Relaxed structures from a DFT study of these cases:
- a 2-atom Sb cluster on α-cristobalite SiO2(101) with 4.9 single silanols per nm²
- a single Sb adatom on α-cristobalite SiO2(101) with 4.9 single silanols per nm²
- a 3-atom Sb cluster on α-cristobalite SiO2(101) with 4.9 single silanols per nm²
- a 4-atom Sb cluster on α-cristobalite SiO2(101) with 4.9 single silanols per nm²
- a 5-atom Sb cluster on α-cristobalite SiO2(101) with 4.9 single silanols per nm²
- a 6-atom Sb cluster on α-cristobalite SiO2(101) with 4.9 single silanols per nm²

They can include metastable forms and reference structures, such as a clean host or a free molecule. Learned potentials proposed many of the starting structures, and made any amorphous part.

A slab (H16O64Sb5Si32, net moment 1 μB), relaxed in r2SCAN+rVV10 with the first 40 atoms held:
117
Lattice="12.8567 0 0 -2.0524 12.6918 0 0 0 26.8" pbc="T T F"
H 7.08 2.814 2
H 3.353 5.987 2
H -0.375 9.16 2
H 8.755 12.333 2
H 1.73 0.184 2.474
H 10.859 3.357 2.474
H 7.132 6.53 2.474
H 3.405 9.703 2.474
O 5.86 1.102 3.332
O 2.133 4.275 3.332
O 11.262 7.448 3.332
O 7.535 10.621 3.332
Si 6.589 2.542 3.355
Si 2.862 5.715 3.355
Si -0.866 8.888 3.355
Si 8.264 12.061 3.355
Si 2.254 0.294 3.843
O 9.267 0.518 3.774
Si 11.383 3.467 3.843
O 5.539 3.691 3.774
Si 7.656 6.64 3.843
O 1.812 6.864 3.774
Si 3.929 9.813 3.843
O 10.941 10.037 3.774
O 0 2.816 3.898
O 9.129 5.989 3.898
O 5.402 9.162 3.898
O 1.675 12.335 3.898
Si 5.232 0.017 4.345
O 2.383 1.84 4.29
Si 1.505 3.19 4.345
O 11.512 5.013 4.29
Si 10.634 6.363 4.345
O 7.785 8.186 4.29
Si 6.907 9.536 4.345
O 4.058 11.359 4.29
O 7.806 2.578 4.414
O 4.078 5.75 4.414
O 0.351 8.923 4.414
O 9.48 12.096 4.414
Si 9.105 1.718 4.854
O 10.407 2.675 4.865
Si 5.376 4.892 4.851
O 6.681 5.846 4.867
Si 1.648 8.065 4.852
O 2.955 9.016 4.867
Si 10.781 11.239 4.852
O -0.773 12.194 4.864
O 5.269 0.652 5.827
O 1.538 3.837 5.822
O 10.634 6.998 5.829
O 6.941 10.163 5.83
O 5.165 4.322 6.347
O 1.428 7.494 6.349
O 8.915 1.142 6.351
O 10.598 10.672 6.351
O 0.081 2.155 7.21
O 1.812 11.63 7.233
Si 4.62 0.371 7.272
Si 0.873 3.566 7.26
O 9.226 5.34 7.3
Si 9.998 6.764 7.293
O 5.521 8.48 7.256
Si 6.299 9.905 7.284
O 3.572 1.55 7.62
O -0.143 4.767 7.617
O 5.268 11.103 7.619
O 8.989 7.969 7.654
Si 9.406 1.342 7.884
Si 5.663 4.494 7.876
Si 1.941 7.666 7.874
Si -1.756 10.884 7.877
O 3.412 7.024 8.044
O 10.882 0.729 8.105
O 7.137 3.878 8.073
O -0.286 10.257 8.094
O 9.52 2.905 8.271
O 5.769 6.05 8.309
Si 4.944 7.439 8.35
O 2.078 9.22 8.294
O -1.627 12.45 8.258
O 5.777 0.402 8.402
Si 12.423 1.121 8.355
O 2.037 3.555 8.384
Si 8.668 4.273 8.391
O 11.193 6.785 8.383
O 7.453 9.928 8.413
Si 1.259 10.61 8.371
Si 3.354 2.69 8.748
O 8.368 0.544 8.835
O 4.63 3.682 8.824
Si -0.372 5.895 8.757
Si 8.802 9.11 8.801
O 10.057 10.123 8.839
Si 5.049 12.233 8.761
O 0.921 6.872 8.85
O -0.232 1.831 9.811
O 5.158 8.204 9.774
O 1.459 11.312 9.829
O 8.758 4.906 9.883
H 0.654 1.761 10.192
O 3.033 1.991 10.187
H 9.636 5.093 10.238
O -0.71 5.185 10.182
H 2.321 11.178 10.244
O 4.724 11.52 10.188
H 3.38 1.102 10.325
H -0.436 4.267 10.291
O 8.688 8.473 10.282
H 7.98 7.842 10.438
H 5.152 10.673 10.353
H 4.776 7.8 10.567
Sb 2.557 5.347 11.608
Sb 5.409 5.2 11.979
Sb 2.468 8.095 12.3
Sb 4.811 7.399 13.76
Sb 3.725 4.781 14.172

A slab (H16O64Sb5Si32, net moment 1 μB), relaxed in r2SCAN+rVV10 with the first 40 atoms held:
117
Lattice="12.8567 0 0 -2.0524 12.6918 0 0 0 26.8" pbc="T T F"
H 7.08 2.814 2
H 3.353 5.987 2
H -0.375 9.16 2
H 8.755 12.333 2
H 1.73 0.184 2.474
H 10.859 3.357 2.474
H 7.132 6.53 2.474
H 3.405 9.703 2.474
O 5.86 1.102 3.332
O 2.133 4.275 3.332
O 11.262 7.448 3.332
O 7.535 10.621 3.332
Si 6.589 2.542 3.355
Si 2.862 5.715 3.355
Si -0.866 8.888 3.355
Si 8.264 12.061 3.355
Si 2.254 0.294 3.843
O 9.267 0.518 3.774
Si 11.383 3.467 3.843
O 5.539 3.691 3.774
Si 7.656 6.64 3.843
O 1.812 6.864 3.774
Si 3.929 9.813 3.843
O 10.941 10.037 3.774
O 0 2.816 3.898
O 9.129 5.989 3.898
O 5.402 9.162 3.898
O 1.675 12.335 3.898
Si 5.232 0.017 4.345
O 2.383 1.84 4.29
Si 1.505 3.19 4.345
O 11.512 5.013 4.29
Si 10.634 6.363 4.345
O 7.785 8.186 4.29
Si 6.907 9.536 4.345
O 4.058 11.359 4.29
O 7.806 2.578 4.414
O 4.078 5.75 4.414
O 0.351 8.923 4.414
O 9.48 12.096 4.414
Si 9.103 1.72 4.849
O 10.41 2.671 4.865
Si 5.379 4.892 4.854
O 6.681 5.849 4.864
Si 1.65 8.067 4.853
O 2.955 9.018 4.866
Si 10.775 11.238 4.851
O -0.774 12.188 4.868
O 5.273 0.642 5.831
O 1.54 3.795 5.842
O 10.676 7.006 5.823
O 6.927 10.177 5.824
O 8.879 1.151 6.34
O 10.544 10.667 6.347
O 5.196 4.326 6.354
O 1.447 7.513 6.359
O 9.263 5.284 7.204
O 5.51 8.488 7.246
O 1.782 11.656 7.238
Si 4.634 0.379 7.286
O 0.122 2.122 7.297
Si 0.92 3.532 7.306
Si 10.022 6.711 7.262
Si 6.279 9.913 7.274
O 3.615 1.581 7.632
O -0.108 4.734 7.644
O 8.979 7.89 7.619
O 5.257 11.103 7.64
Si 9.408 1.328 7.859
Si 5.695 4.519 7.885
Si 1.943 7.692 7.89
Si 11.057 10.821 7.872
O 10.875 0.672 7.997
O -0.323 10.188 8.019
O 7.175 3.91 8.094
O 3.418 7.079 8.09
O 9.557 2.886 8.269
O 5.804 6.083 8.284
O 2.041 9.247 8.332
Si 1.199 10.629 8.34
O -1.682 12.367 8.326
O 5.79 0.371 8.412
Si 12.396 1.062 8.373
O 2.083 3.552 8.426
Si 8.722 4.264 8.351
O 11.184 6.723 8.388
Si 4.959 7.454 8.372
O 7.463 9.918 8.378
Si 8.752 9.026 8.75
O 8.379 0.565 8.834
Si 3.415 2.699 8.793
O 4.662 3.731 8.837
Si -0.349 5.874 8.764
O 0.915 6.882 8.843
O 10.046 10.001 8.841
Si 5.077 12.234 8.796
O 1.366 11.431 9.749
O 12.531 1.768 9.833
O 8.928 4.982 9.805
O 5.093 8.144 9.842
O 3.216 1.988 10.232
H 9.815 4.912 10.182
O -0.671 5.185 10.207
H 5.985 8.218 10.205
O 8.411 8.319 10.178
H 3.394 1.042 10.269
H 8.682 7.399 10.28
H 4.585 10.68 10.314
O 4.972 11.559 10.26
H -0.264 4.328 10.378
H -0.084 1.199 10.573
H 1.086 10.991 10.564
Sb -1.243 8.565 11.617
Sb 1.604 8.528 12.044
Sb -1.42 11.338 12.169
Sb 0.917 10.802 13.695
Sb -0.106 8.181 14.23

A slab (H16O64Sb5Si32, net moment 1 μB), relaxed in PBEsol with the first 40 atoms held:
117
Lattice="12.8567 0 0 -2.0524 12.6918 0 0 0 26.8" pbc="T T F"
H 7.08 2.814 2
H 3.353 5.987 2
H -0.375 9.16 2
H 8.755 12.333 2
H 1.73 0.184 2.474
H 10.859 3.357 2.474
H 7.132 6.53 2.474
H 3.405 9.703 2.474
O 5.86 1.102 3.332
O 2.133 4.275 3.332
O 11.262 7.448 3.332
O 7.535 10.621 3.332
Si 6.589 2.542 3.355
Si 2.862 5.715 3.355
Si -0.866 8.888 3.355
Si 8.264 12.061 3.355
Si 2.254 0.294 3.843
O 9.267 0.518 3.774
Si 11.383 3.467 3.843
O 5.539 3.691 3.774
Si 7.656 6.64 3.843
O 1.812 6.864 3.774
Si 3.929 9.813 3.843
O 10.941 10.037 3.774
O 0 2.816 3.898
O 9.129 5.989 3.898
O 5.402 9.162 3.898
O 1.675 12.335 3.898
Si 5.232 0.017 4.345
O 2.383 1.84 4.29
Si 1.505 3.19 4.345
O 11.512 5.013 4.29
Si 10.634 6.363 4.345
O 7.785 8.186 4.29
Si 6.907 9.536 4.345
O 4.058 11.359 4.29
O 7.806 2.578 4.414
O 4.078 5.75 4.414
O 0.351 8.923 4.414
O 9.48 12.096 4.414
Si 9.107 1.717 4.872
O 10.414 2.674 4.88
Si 5.379 4.893 4.872
O 6.688 5.846 4.881
Si 1.648 8.064 4.864
O 2.96 9.015 4.882
Si 10.785 11.239 4.867
O -0.767 12.197 4.879
O 5.264 0.653 5.834
O 1.541 3.831 5.831
O 10.652 6.992 5.837
O 6.95 10.143 5.847
O 8.915 1.166 6.39
O 5.18 4.366 6.4
O 1.393 7.507 6.368
O 10.613 10.688 6.385
O 0.053 2.152 7.223
O 1.78 11.636 7.248
Si 4.6 0.379 7.28
Si 0.851 3.567 7.265
O 9.187 5.324 7.271
Si 9.979 6.747 7.286
O 5.47 8.486 7.28
Si 6.291 9.892 7.303
O 3.558 1.578 7.611
O -0.176 4.776 7.59
O 8.965 7.962 7.62
O 5.269 11.117 7.603
Si 9.367 1.359 7.946
Si 1.891 7.675 7.906
Si 11.07 10.904 7.935
Si 5.621 4.546 7.959
O 3.362 7.023 8.063
O 10.851 0.768 8.21
O 7.101 3.948 8.216
O -0.312 10.297 8.217
O 2.037 9.228 8.347
O -1.67 12.47 8.338
O 5.759 0.419 8.415
Si 12.402 1.161 8.419
O 9.464 2.923 8.363
O 2.004 3.582 8.411
Si 8.654 4.323 8.446
O 5.712 6.096 8.436
O 11.143 6.766 8.42
Si 4.875 7.488 8.418
Si 1.249 10.644 8.434
O 7.432 9.908 8.455
Si 3.314 2.691 8.77
Si -0.41 5.869 8.771
Si 8.78 9.063 8.813
Si 5.016 12.213 8.776
O 8.333 0.536 8.894
O 4.582 3.7 8.888
O 0.868 6.87 8.885
O 10.012 10.118 8.872
O 5.013 8.336 9.809
O -0.195 1.914 9.856
O 8.884 5.045 9.901
O 1.534 11.37 9.878
H 0.736 1.865 10.168
O 2.937 1.945 10.18
H -0.496 4.164 10.233
O -0.764 5.104 10.175
H 9.816 5.053 10.206
H 8.547 7.362 10.238
H 4.918 10.504 10.223
H 2.478 11.345 10.156
O 4.629 11.44 10.168
H 3.242 1.02 10.272
O 8.655 8.332 10.258
H 4.88 7.853 10.654
Sb 2.827 5.734 11.866
Sb 5.517 5.252 12.251
Sb 2.179 8.239 12.549
Sb 6.669 7.44 13.265
Sb 4.472 8.943 13.789

A slab (H16O64Sb5Si32, net moment 1 μB), relaxed in rev-vdW-DF2 with the first 40 atoms held:
117
Lattice="12.8567 0 0 -2.0524 12.6918 0 0 0 26.8" pbc="T T F"
H 7.08 2.814 2
H 3.353 5.987 2
H -0.375 9.16 2
H 8.755 12.333 2
H 1.73 0.184 2.474
H 10.859 3.357 2.474
H 7.132 6.53 2.474
H 3.405 9.703 2.474
O 5.86 1.102 3.332
O 2.133 4.275 3.332
O 11.262 7.448 3.332
O 7.535 10.621 3.332
Si 6.589 2.542 3.355
Si 2.862 5.715 3.355
Si -0.866 8.888 3.355
Si 8.264 12.061 3.355
Si 2.254 0.294 3.843
O 9.267 0.518 3.774
Si 11.383 3.467 3.843
O 5.539 3.691 3.774
Si 7.656 6.64 3.843
O 1.812 6.864 3.774
Si 3.929 9.813 3.843
O 10.941 10.037 3.774
O 0 2.816 3.898
O 9.129 5.989 3.898
O 5.402 9.162 3.898
O 1.675 12.335 3.898
Si 5.232 0.017 4.345
O 2.383 1.84 4.29
Si 1.505 3.19 4.345
O 11.512 5.013 4.29
Si 10.634 6.363 4.345
O 7.785 8.186 4.29
Si 6.907 9.536 4.345
O 4.058 11.359 4.29
O 7.806 2.578 4.414
O 4.078 5.75 4.414
O 0.351 8.923 4.414
O 9.48 12.096 4.414
Si 9.106 1.715 4.876
O 10.416 2.674 4.891
Si 5.378 4.89 4.875
O 6.689 5.847 4.892
Si 1.647 8.061 4.869
O 2.962 9.015 4.893
Si 10.783 11.235 4.872
O -0.766 12.196 4.889
O 5.262 0.657 5.838
O 1.536 3.838 5.834
O 10.648 7.005 5.837
O 6.946 10.16 5.845
O 8.9 1.146 6.388
O 5.166 4.333 6.391
O 1.389 7.481 6.366
O 10.596 10.661 6.381
O 0.071 2.139 7.234
Si 4.596 0.378 7.286
Si 0.851 3.568 7.274
O 9.209 5.314 7.275
Si 9.979 6.753 7.289
O 5.483 8.477 7.266
Si 6.283 9.9 7.302
O 1.788 11.625 7.256
O 3.54 1.569 7.622
O -0.192 4.766 7.613
O 8.943 7.954 7.633
O 5.245 11.113 7.617
Si 9.389 1.331 7.936
Si 5.647 4.51 7.941
Si 1.919 7.643 7.897
Si 11.085 10.866 7.927
O 3.39 6.972 8.033
O 10.87 0.706 8.158
O 7.126 3.884 8.163
O -0.298 10.226 8.169
O 9.52 2.9 8.347
O 2.086 9.202 8.327
O -1.624 12.438 8.319
O 5.754 0.425 8.431
Si 12.417 1.115 8.407
O 2.009 3.591 8.421
Si 8.673 4.285 8.43
O 5.767 6.069 8.4
O 11.15 6.789 8.42
Si 4.904 7.45 8.392
Si 1.258 10.6 8.42
O 7.426 9.924 8.457
Si 3.318 2.693 8.781
Si -0.412 5.88 8.783
Si 8.768 9.066 8.824
Si 5.016 12.221 8.792
O 8.347 0.532 8.899
O 4.604 3.688 8.888
O 0.89 6.856 8.89
O 10.021 10.103 8.881
O 5.032 8.277 9.798
O -0.232 1.845 9.866
O 8.845 4.996 9.902
O 1.489 11.306 9.886
H 0.673 1.783 10.232
O 2.956 1.967 10.209
O -0.776 5.143 10.204
H 2.411 11.265 10.217
O 4.647 11.464 10.201
H 3.3 1.065 10.346
H -0.471 4.223 10.315
H 9.758 5.012 10.254
H 8.488 7.384 10.28
O 8.631 8.348 10.278
H 4.984 10.552 10.301
H 4.898 7.794 10.64
Sb 2.739 5.514 11.809
Sb 5.458 5.019 12.229
Sb 2.102 8.072 12.408
Sb 6.561 7.243 13.274
Sb 4.368 8.854 13.723

A slab (H16O64Sb5Si32, net moment 1 μB), relaxed in PBEsol with the first 40 atoms held:
117
Lattice="12.8567 0 0 -2.0524 12.6918 0 0 0 26.8" pbc="T T F"
H 7.08 2.814 2
H 3.353 5.987 2
H -0.375 9.16 2
H 8.755 12.333 2
H 1.73 0.184 2.474
H 10.859 3.357 2.474
H 7.132 6.53 2.474
H 3.405 9.703 2.474
O 5.86 1.102 3.332
O 2.133 4.275 3.332
O 11.262 7.448 3.332
O 7.535 10.621 3.332
Si 6.589 2.542 3.355
Si 2.862 5.715 3.355
Si -0.866 8.888 3.355
Si 8.264 12.061 3.355
Si 2.254 0.294 3.843
O 9.267 0.518 3.774
Si 11.383 3.467 3.843
O 5.539 3.691 3.774
Si 7.656 6.64 3.843
O 1.812 6.864 3.774
Si 3.929 9.813 3.843
O 10.941 10.037 3.774
O 0 2.816 3.898
O 9.129 5.989 3.898
O 5.402 9.162 3.898
O 1.675 12.335 3.898
Si 5.232 0.017 4.345
O 2.383 1.84 4.29
Si 1.505 3.19 4.345
O 11.512 5.013 4.29
Si 10.634 6.363 4.345
O 7.785 8.186 4.29
Si 6.907 9.536 4.345
O 4.058 11.359 4.29
O 7.806 2.578 4.414
O 4.078 5.75 4.414
O 0.351 8.923 4.414
O 9.48 12.096 4.414
Si 9.107 1.717 4.869
O 10.413 2.675 4.88
Si 5.378 4.891 4.868
O 6.687 5.846 4.882
Si 1.65 8.064 4.866
O 2.961 9.016 4.882
Si 10.784 11.24 4.865
O -0.766 12.196 4.879
O 5.274 0.655 5.833
O 1.544 3.836 5.828
O 10.63 6.987 5.843
O 6.94 10.143 5.846
O 8.919 1.148 6.379
O 5.166 4.343 6.384
O 1.419 7.513 6.378
O 10.606 10.694 6.383
O 0.059 2.156 7.216
O 1.809 11.623 7.239
Si 4.614 0.372 7.279
Si 0.861 3.569 7.266
O 9.192 5.34 7.324
Si 9.985 6.76 7.312
O 5.503 8.472 7.311
Si 6.293 9.897 7.307
O 3.556 1.557 7.608
O -0.16 4.78 7.601
O 5.257 11.107 7.615
O 8.981 7.982 7.666
Si 9.387 1.349 7.928
Si 5.634 4.505 7.935
Si 1.913 7.679 7.919
Si -1.765 10.913 7.922
O 3.384 7.027 8.102
O 10.868 0.746 8.184
O 7.11 3.889 8.159
O -0.294 10.29 8.174
O 9.495 2.913 8.328
O -1.636 12.479 8.326
O 5.768 0.419 8.419
Si 12.413 1.158 8.407
O 2.018 3.569 8.407
O 5.735 6.057 8.405
O 11.171 6.78 8.422
Si 4.912 7.454 8.43
O 2.057 9.231 8.366
O 7.441 9.937 8.449
Si 1.26 10.642 8.424
Si 8.649 4.291 8.452
Si 3.323 2.672 8.767
Si -0.391 5.875 8.78
Si 8.796 9.113 8.832
Si 5.029 12.221 8.78
O 8.352 0.534 8.881
O 4.6 3.671 8.878
O 0.893 6.872 8.897
O 10.046 10.142 8.881
O -0.205 1.91 9.847
O 8.786 4.934 9.943
O 5.107 8.243 9.854
O 1.503 11.389 9.865
H 0.719 1.864 10.173
O 2.957 1.926 10.18
H -0.51 4.164 10.225
O -0.729 5.118 10.19
H 2.419 11.312 10.208
O 4.665 11.475 10.191
H 3.238 0.991 10.251
H 9.695 5.114 10.253
O 8.694 8.473 10.318
H 5.007 10.564 10.283
H 7.984 7.826 10.467
H 4.708 7.831 10.654
Sb 2.552 5.387 11.781
Sb 5.404 5.255 12.148
Sb 2.491 8.129 12.467
Sb 4.815 7.443 13.932
Sb 3.724 4.832 14.34

A slab (H16O64Sb5Si32, net moment 1 μB), relaxed in rev-vdW-DF2 with the first 40 atoms held:
117
Lattice="12.8567 0 0 -2.0524 12.6918 0 0 0 26.8" pbc="T T F"
H 7.08 2.814 2
H 3.353 5.987 2
H -0.375 9.16 2
H 8.755 12.333 2
H 1.73 0.184 2.474
H 10.859 3.357 2.474
H 7.132 6.53 2.474
H 3.405 9.703 2.474
O 5.86 1.102 3.332
O 2.133 4.275 3.332
O 11.262 7.448 3.332
O 7.535 10.621 3.332
Si 6.589 2.542 3.355
Si 2.862 5.715 3.355
Si -0.866 8.888 3.355
Si 8.264 12.061 3.355
Si 2.254 0.294 3.843
O 9.267 0.518 3.774
Si 11.383 3.467 3.843
O 5.539 3.691 3.774
Si 7.656 6.64 3.843
O 1.812 6.864 3.774
Si 3.929 9.813 3.843
O 10.941 10.037 3.774
O 0 2.816 3.898
O 9.129 5.989 3.898
O 5.402 9.162 3.898
O 1.675 12.335 3.898
Si 5.232 0.017 4.345
O 2.383 1.84 4.29
Si 1.505 3.19 4.345
O 11.512 5.013 4.29
Si 10.634 6.363 4.345
O 7.785 8.186 4.29
Si 6.907 9.536 4.345
O 4.058 11.359 4.29
O 7.806 2.578 4.414
O 4.078 5.75 4.414
O 0.351 8.923 4.414
O 9.48 12.096 4.414
Si 9.106 1.715 4.873
O 10.415 2.675 4.89
Si 5.377 4.889 4.871
O 6.688 5.846 4.893
Si 1.649 8.061 4.871
O 2.963 9.016 4.893
Si 10.782 11.236 4.871
O -0.765 12.195 4.89
O 5.272 0.659 5.837
O 1.541 3.842 5.832
O 10.632 7.003 5.841
O 6.942 10.165 5.843
O 8.906 1.13 6.378
O 5.154 4.313 6.377
O 1.416 7.485 6.376
O 10.589 10.665 6.379
O 0.086 2.14 7.23
Si 4.615 0.372 7.287
Si 0.868 3.568 7.277
O 9.226 5.325 7.324
Si 9.991 6.764 7.313
O 5.525 8.462 7.285
Si 6.295 9.903 7.304
O 1.82 11.613 7.25
O 3.546 1.548 7.627
O -0.17 4.766 7.625
O 5.243 11.1 7.632
O 8.963 7.967 7.675
Si 9.412 1.321 7.919
Si 5.666 4.473 7.916
Si 1.944 7.645 7.91
Si -1.748 10.869 7.913
O 10.892 0.687 8.133
O 7.142 3.833 8.101
O 3.417 6.978 8.066
O -0.276 10.218 8.122
O 9.552 2.89 8.318
O 2.109 9.203 8.344
O -1.592 12.44 8.308
O 5.772 0.426 8.432
Si 12.434 1.108 8.395
O 2.032 3.581 8.417
Si 8.675 4.255 8.432
O 5.796 6.033 8.367
O 11.188 6.805 8.417
Si 4.947 7.421 8.394
Si 1.272 10.596 8.41
O 7.445 9.949 8.45
Si 3.336 2.678 8.783
Si -0.387 5.884 8.792
Si 8.79 9.106 8.842
Si 5.034 12.226 8.796
O 8.373 0.527 8.888
O 4.632 3.66 8.881
O 0.923 6.853 8.904
O 10.063 10.113 8.891
O 5.138 8.199 9.828
O -0.233 1.835 9.858
O 8.755 4.893 9.935
O 1.463 11.317 9.874
H 0.667 1.772 10.236
O 2.982 1.954 10.215
O -0.744 5.152 10.216
O 4.682 11.497 10.223
H 3.303 1.041 10.329
H -0.497 4.213 10.298
H 9.644 5.074 10.292
O 8.668 8.463 10.332
H 2.347 11.207 10.277
H 5.084 10.621 10.368
H 7.946 7.833 10.483
H 4.73 7.792 10.623
Sb 2.557 5.337 11.757
Sb 5.436 5.188 12.115
Sb 2.49 8.107 12.439
Sb 4.856 7.419 13.898
Sb 3.75 4.788 14.338

A slab (H16O64Sb6Si32, net moment 2 μB), relaxed in r2SCAN+rVV10 with the first 40 atoms held:
118
Lattice="12.8567 0 0 -2.0524 12.6918 0 0 0 26.8" pbc="T T F"
H 7.08 2.814 2
H 3.353 5.987 2
H -0.375 9.16 2
H 8.755 12.333 2
H 1.73 0.184 2.474
H 10.859 3.357 2.474
H 7.132 6.53 2.474
H 3.405 9.703 2.474
O 5.86 1.102 3.332
O 2.133 4.275 3.332
O 11.262 7.448 3.332
O 7.535 10.621 3.332
Si 6.589 2.542 3.355
Si 2.862 5.715 3.355
Si -0.866 8.888 3.355
Si 8.264 12.061 3.355
Si 2.254 0.294 3.843
O 9.267 0.518 3.774
Si 11.383 3.467 3.843
O 5.539 3.691 3.774
Si 7.656 6.64 3.843
O 1.812 6.864 3.774
Si 3.929 9.813 3.843
O 10.941 10.037 3.774
O 0 2.816 3.898
O 9.129 5.989 3.898
O 5.402 9.162 3.898
O 1.675 12.335 3.898
Si 5.232 0.017 4.345
O 2.383 1.84 4.29
Si 1.505 3.19 4.345
O 11.512 5.013 4.29
Si 10.634 6.363 4.345
O 7.785 8.186 4.29
Si 6.907 9.536 4.345
O 4.058 11.359 4.29
O 7.806 2.578 4.414
O 4.078 5.75 4.414
O 0.351 8.923 4.414
O 9.48 12.096 4.414
Si 9.103 1.719 4.849
O 10.409 2.671 4.868
Si 5.379 4.893 4.853
O 6.681 5.85 4.864
Si 1.65 8.064 4.855
O 2.953 9.021 4.865
Si 10.779 11.238 4.852
O -0.774 12.192 4.867
O 5.234 0.65 5.83
O 1.534 3.824 5.827
O 10.669 7.003 5.825
O 6.931 10.181 5.824
O 8.879 1.144 6.342
O 10.571 10.667 6.35
O 5.208 4.319 6.353
O 1.462 7.486 6.352
O 9.257 5.302 7.236
O 5.472 8.515 7.228
Si 4.591 0.425 7.291
O 0.116 2.147 7.257
Si 0.89 3.572 7.281
Si 10.014 6.733 7.269
Si 6.267 9.925 7.267
O 1.761 11.696 7.304
O 3.582 1.638 7.637
O -0.141 4.77 7.618
O 8.972 7.919 7.611
O 5.257 11.131 7.627
Si 9.398 1.328 7.863
Si 5.705 4.54 7.881
Si 1.95 7.692 7.885
Si 11.066 10.85 7.88
O 10.866 0.68 8.028
O 7.174 3.919 8.123
O 3.424 7.076 8.114
O -0.32 10.229 8.088
O 5.827 6.109 8.246
Si 12.394 1.099 8.346
O 9.546 2.885 8.267
O 2.065 9.257 8.262
O -1.681 12.408 8.3
O 5.778 0.45 8.39
O 2.05 3.602 8.404
Si 8.724 4.271 8.375
O 11.172 6.765 8.398
Si 4.965 7.468 8.365
O 7.433 9.918 8.39
Si 1.214 10.623 8.396
Si 8.751 9.052 8.746
O 8.368 0.554 8.842
Si 3.394 2.776 8.783
O 4.657 3.779 8.842
Si -0.362 5.903 8.757
O 0.909 6.899 8.838
O 10.029 10.043 8.829
Si 5.028 12.265 8.762
O -0.257 1.863 9.77
O 8.954 4.953 9.839
O 5.174 8.153 9.83
O 1.323 11.248 9.891
H 9.855 4.888 10.187
O -0.71 5.193 10.182
H 6.064 8.091 10.199
O 8.425 8.35 10.18
H 2.207 11.426 10.233
O 4.685 11.575 10.194
O 3.254 2.12 10.259
H 8.803 7.477 10.339
H 2.509 1.523 10.39
H -0.278 4.353 10.375
H 5.058 10.705 10.372
H 12.21 1.457 10.558
Sb 8.232 11.862 11.619
Sb 10.796 11.309 12.178
Sb 9.624 1.723 12.345
Sb 11.727 2.941 13.478
Sb 0.636 0.864 13.584
Sb 3.294 1.56 13.635

A slab (H16O64Sb6Si32), relaxed in r2SCAN+rVV10 with the first 40 atoms held:
118
Lattice="12.8567 0 0 -2.0524 12.6918 0 0 0 26.8" pbc="T T F"
H 7.08 2.814 2
H 3.353 5.987 2
H -0.375 9.16 2
H 8.755 12.333 2
H 1.73 0.184 2.474
H 10.859 3.357 2.474
H 7.132 6.53 2.474
H 3.405 9.703 2.474
O 5.86 1.102 3.332
O 2.133 4.275 3.332
O 11.262 7.448 3.332
O 7.535 10.621 3.332
Si 6.589 2.542 3.355
Si 2.862 5.715 3.355
Si -0.866 8.888 3.355
Si 8.264 12.061 3.355
Si 2.254 0.294 3.843
O 9.267 0.518 3.774
Si 11.383 3.467 3.843
O 5.539 3.691 3.774
Si 7.656 6.64 3.843
O 1.812 6.864 3.774
Si 3.929 9.813 3.843
O 10.941 10.037 3.774
O 0 2.816 3.898
O 9.129 5.989 3.898
O 5.402 9.162 3.898
O 1.675 12.335 3.898
Si 5.232 0.017 4.345
O 2.383 1.84 4.29
Si 1.505 3.19 4.345
O 11.512 5.013 4.29
Si 10.634 6.363 4.345
O 7.785 8.186 4.29
Si 6.907 9.536 4.345
O 4.058 11.359 4.29
O 7.806 2.578 4.414
O 4.078 5.75 4.414
O 0.351 8.923 4.414
O 9.48 12.096 4.414
Si 9.102 1.721 4.846
O 10.41 2.671 4.866
Si 5.378 4.89 4.85
O 6.679 5.849 4.864
Si 1.651 8.066 4.858
O 2.954 9.02 4.864
Si 10.775 11.239 4.852
O -0.772 12.187 4.867
O 5.268 0.642 5.831
O 1.545 3.805 5.837
O 10.684 7.004 5.822
O 6.923 10.161 5.836
O 8.874 1.152 6.336
O 5.193 4.293 6.337
O 1.465 7.519 6.37
O 10.529 10.69 6.352
O 9.242 5.289 7.188
O 1.791 11.655 7.249
Si 4.626 0.385 7.286
O 0.138 2.109 7.265
Si 0.917 3.53 7.295
Si 10.012 6.71 7.251
O 5.475 8.509 7.273
Si 6.274 9.917 7.291
O 3.599 1.582 7.626
O -0.127 4.722 7.627
O 8.971 7.897 7.591
O 5.286 11.132 7.662
Si 9.416 1.336 7.848
Si 5.69 4.501 7.865
Si 1.936 7.694 7.912
Si 11.05 10.833 7.876
O 10.88 0.677 7.98
O -0.33 10.201 7.988
O 7.17 3.892 8.087
O 3.411 7.085 8.14
O 5.807 6.071 8.217
O 9.566 2.896 8.253
Si 8.714 4.264 8.335
Si 1.187 10.634 8.349
O 5.785 0.404 8.41
Si 12.397 1.077 8.361
O 2.073 3.557 8.421
O 11.162 6.715 8.39
Si 4.964 7.437 8.382
O 2.014 9.246 8.364
O 7.452 9.897 8.408
O -1.692 12.374 8.36
Si 8.762 9.014 8.741
O 8.394 0.578 8.835
Si 3.404 2.701 8.79
O 4.654 3.731 8.829
Si -0.368 5.858 8.75
O 0.891 6.868 8.837
O 10.042 9.999 8.835
Si 5.066 12.273 8.799
O 12.51 1.85 9.789
O 8.922 4.986 9.788
O 1.3 11.451 9.752
O 5.185 8.043 9.875
O 3.213 1.991 10.229
H 9.807 4.897 10.166
O -0.7 5.155 10.185
H 8.707 7.33 10.213
H 6.091 8.047 10.208
O 8.463 8.264 10.162
H 3.349 1.037 10.259
H -0.322 4.279 10.331
O 4.806 11.639 10.264
H -0.143 1.332 10.58
H 1.129 10.968 10.573
H 5.462 11.039 10.625
Sb -0.581 8.76 11.699
Sb 1.601 6.903 12.381
Sb 3.128 9.077 12.38
Sb 9.865 10.191 12.615
Sb -1.384 12.319 12.61
Sb 0.707 10.405 13.399
